Relaxed crystal structures

Sr4CuO5 (P21/m), relaxed in r2SCAN:
{"group": "P2_1/m", "cell": {"a": 8.959, "b": 3.711, "c": 9.747, "beta": 85.78}, "sites": [["Cu", "2e", 0.9208, 0.25, 0.9214], ["Sr", "2e", 0.0223, 0.25, 0.3407], ["Sr", "2e", 0.3577, 0.25, 0.1195], ["Sr", "2e", 0.6603, 0.25, 0.5467], ["Sr", "2e", 0.3233, 0.25, 0.7779], ["O", "2e", 0.8081, 0.25, 0.7512], ["O", "2e", 0.0477, 0.25, 0.0795], ["O", "2e", 0.6414, 0.25, 0.0556], ["O", "2e", 0.1603, 0.25, 0.5722], ["O", "2e", 0.5037, 0.25, 0.3459]]}

Ba2CuPdO4 (C2/m), relaxed in r2SCAN:
{"group": "C2/m", "cell": {"a": 16.917, "b": 3.976, "c": 8.047, "beta": 90.22}, "sites": [["Ba", "4i", 0.164, 0, 0.3784], ["Ba", "4i", 0.1663, 0, 0.8713], ["Cu", "4i", 0.4371, 0, 0.8782], ["Pd", "4i", 0.4367, 0, 0.3727], ["O", "4i", 0.3169, 0, 0.3716], ["O", "4i", 0.3258, 0, 0.8793], ["O", "4i", 0.4438, 0, 0.63], ["O", "4i", 0.4502, 0, 0.1212]]}
